Relaxed crystal structures

Sc3Ti (P63/mmc), relaxed in PBE:
{"group": "P6_3/mmc", "cell": {"a": 6.455, "c": 4.998}, "sites": [["Ti", "2c", "1/3", "2/3", 0.25], ["Sc", "6h", 0.8289, 0.6578, 0.25]]}

Sc7ZrTi (Ama2), relaxed in r2SCAN:
{"group": "Ama2", "cell": {"a": 5.178, "b": 16.892, "c": 9.785}, "sites": [["Ti", "4b", 0.25, 0.4508, 0], ["Sc", "4b", 0.25, 0.1114, 0.0056], ["Sc", "4b", 0.25, 0.7772, 0.0003], ["Zr", "4b", 0.25, 0.1066, 0.3448], ["Sc", "4b", 0.25, 0.1061, 0.659], ["Sc", "4b", 0.25, 0.4438, 0.3328], ["Sc", "4b", 0.25, 0.4449, 0.6742], ["Sc", "4b", 0.25, 0.7822, 0.3402], ["Sc", "4b", 0.25, 0.7797, 0.6698]]}

Sc7ZrTi (Ama2), relaxed in PBE:
{"group": "Ama2", "cell": {"a": 5.086, "b": 16.945, "c": 9.816}, "sites": [["Ti", "4b", 0.25, 0.4506, 0], ["Sc", "4b", 0.25, 0.1108, 0.0057], ["Sc", "4b", 0.25, 0.7762, 0.0008], ["Zr", "4b", 0.25, 0.1047, 0.3469], ["Sc", "4b", 0.25, 0.1054, 0.658], ["Sc", "4b", 0.25, 0.4438, 0.3323], ["Sc", "4b", 0.25, 0.4445, 0.6749], ["Sc", "4b", 0.25, 0.7828, 0.3412], ["Sc", "4b", 0.25, 0.7782, 0.6724]]}
